Relaxed point defects in Ta4BTe8 (Pbam)

Each is one defect in a periodic cell, named by the atoms that it adds and removes. Nearby atoms may have rearranged, and its site needn't be the most stable one. Unless it was free, the lattice is the bulk crystal's, which may come from another functional.

One interstitial S atom (B6STa24Te48), relaxed in r2SCAN+rVV10 with the lattice free:
79
Lattice="-0.0096 0.0096 10.8115 11.4042 -0.0191 10.8036 -0.0591 16.84 21.6393" pbc="T T T"
Ta 1.802 1.208 3.63
Te 1.016 3.169 5.425
Ta 1.791 1.223 7.228
Te 7.921 0.12 9.019
Te 1.009 3.194 9.018
Te 4.297 2.807 10.682
Ta 1.802 1.23 10.811
Te 3.39 5.434 10.802
Te 7.916 0.111 12.608
Ta 10.554 1.16 12.605
Te 1.049 3.175 12.632
Te 9.075 2.844 14.416
Te 3.367 5.436 14.435
Te 4.286 2.809 14.576
Te 7.907 0.077 16.224
Ta 10.535 1.157 16.241
Te 6.717 5.153 16.229
Ta 4.838 7.15 16.221
Te 2.204 8.185 16.218
Te 10.009 5.511 17.815
Te 1.36 11.227 17.783
Te 4.278 2.806 18.042
Te 9.079 2.88 18.015
Te 3.378 5.451 18.026
Ta 7.516 7.132 18.004
B 5.684 8.361 18.017
Ta 3.853 9.597 17.996
Ta 10.539 1.176 19.827
Te 6.772 5.161 19.815
Ta 4.854 7.143 19.817
Te 2.22 8.191 19.792
Ta 6.508 9.555 19.837
Te 4.604 11.548 19.81
Te 9.128 8.473 19.889
Te 1.418 11.198 21.253
Te 9.089 2.893 21.645
B 5.665 8.332 21.625
Ta 3.845 9.563 21.629
Ta 7.484 7.099 21.681
Te 2.246 13.952 21.671
Te 10.004 5.53 21.879
Te 6.674 5.109 23.444
Ta 4.827 7.129 23.44
Te 2.226 8.183 23.419
Ta 6.473 9.527 23.43
Te 4.55 11.556 23.415
Ta 0.761 15.603 23.44
S 8.633 8.326 23.451
Te 7.018 13.91 25.09
Te 9.975 5.51 25.189
Ta 7.451 7.112 25.207
B 5.632 8.362 25.234
Ta 3.808 9.602 25.225
Te 7.962 11.276 25.202
Te 2.232 13.928 25.28
Te 1.283 11.244 25.518
Te 9.121 8.519 26.968
Ta 6.501 9.579 27.01
Te 4.639 11.575 27.014
Ta 0.745 15.608 27.075
Te 3.372 16.664 27.077
Te 7.951 11.281 28.843
Te 2.233 13.921 28.858
Te 7.015 13.913 28.988
Te 10.285 13.592 30.669
Ta 0.756 15.615 30.671
Te 3.376 16.67 30.66
Te 7.905 11.316 32.437
Te 6.966 13.986 32.437
Ta 9.492 15.561 32.452
B 11.329 16.799 32.453
Te 10.944 10.131 33.712
Te 10.26 13.614 34.25
Te 3.375 16.695 34.272
Ta 9.484 15.56 36.046
B 11.316 16.793 36.06
Te 10.238 13.609 37.866
Ta 9.481 15.556 39.681
B 11.308 16.794 39.673
